Relaxed crystal structures

Mg2ZnAs2 (P42/nmc), relaxed in HSE06:
{"group": "P4_2/nmc", "origin": 1, "cell": {"a": 4.384, "c": 11.657}, "sites": [["Zn", "2a", 0, 0, 0], ["Mg", "4c", 0, 0, 0.2652], ["As", "4d", 0, 0.5, 0.1193]]}

Sr2ZnAs2 (Pmmn), relaxed in HSE06:
{"group": "Pmmn", "origin": 2, "cell": {"a": 4.327, "b": 8.064, "c": 7.828}, "sites": [["Sr", "4e", 0.25, 0.0067, 0.7221], ["Zn", "2a", 0.25, 0.25, 0.0883], ["As", "2a", 0.25, 0.25, 0.3998], ["As", "2b", 0.25, 0.75, 0.077]]}

Sr2ZnP2 (Pmmn), relaxed in HSE06:
{"group": "Pmmn", "origin": 2, "cell": {"a": 4.197, "b": 7.885, "c": 7.656}, "sites": [["Sr", "4e", 0.25, 0.0093, 0.7202], ["Zn", "2a", 0.25, 0.25, 0.0873], ["P", "2a", 0.25, 0.25, 0.3946], ["P", "2b", 0.25, 0.75, 0.0721]]}

Ca2HgP2 (Pmmn), relaxed in HSE06:
{"group": "Pmmn", "origin": 2, "cell": {"a": 4.172, "b": 7.458, "c": 7.625}, "sites": [["Ca", "4e", 0.25, 0.0033, 0.7043], ["Hg", "2a", 0.25, 0.25, 0.0703], ["P", "2a", 0.25, 0.25, 0.4037], ["P", "2b", 0.25, 0.75, 0.1217]]}

Sr2CdAs2 (Pmmn), relaxed in HSE06:
{"group": "Pmmn", "origin": 2, "cell": {"a": 4.47, "b": 8.011, "c": 8.092}, "sites": [["Sr", "4e", 0.25, 0.0052, 0.7117], ["Cd", "2a", 0.25, 0.25, 0.0779], ["As", "2a", 0.25, 0.25, 0.4029], ["As", "2b", 0.25, 0.75, 0.0998]]}
